Relaxed crystal structures

KTcO4 (I41/a), relaxed in r2SCAN:
{"group": "I4_1/a", "origin": 2, "cell": {"a": 5.657, "c": 12.618}, "sites": [["K", "4a", 0, 0.25, 0.125], ["Tc", "4b", 0, 0.25, 0.625], ["O", "16f", 0.1197, 0.0313, 0.7024]]}

ZrTeO4 (P2/c), relaxed in r2SCAN:
{"group": "P2/c", "cell": {"a": 4.662, "b": 6.994, "c": 5.365, "beta": 91.84}, "sites": [["Zr", "2f", 0.5, 0.6473, 0.25], ["Te", "2e", 0, 0.2026, 0.25], ["O", "4g", 0.2437, 0.8074, 0.4353], ["O", "4g", 0.2516, 0.391, 0.4051]]}

AgReO4 (I41/amd), relaxed in r2SCAN:
{"group": "I4_1/amd", "origin": 2, "cell": {"a": 7.232, "c": 7.269}, "sites": [["Ag", "4a", 0, 0.75, 0.125], ["Re", "4b", 0, 0.25, 0.375], ["O", "16h", 0, 0.055, 0.2368]]}
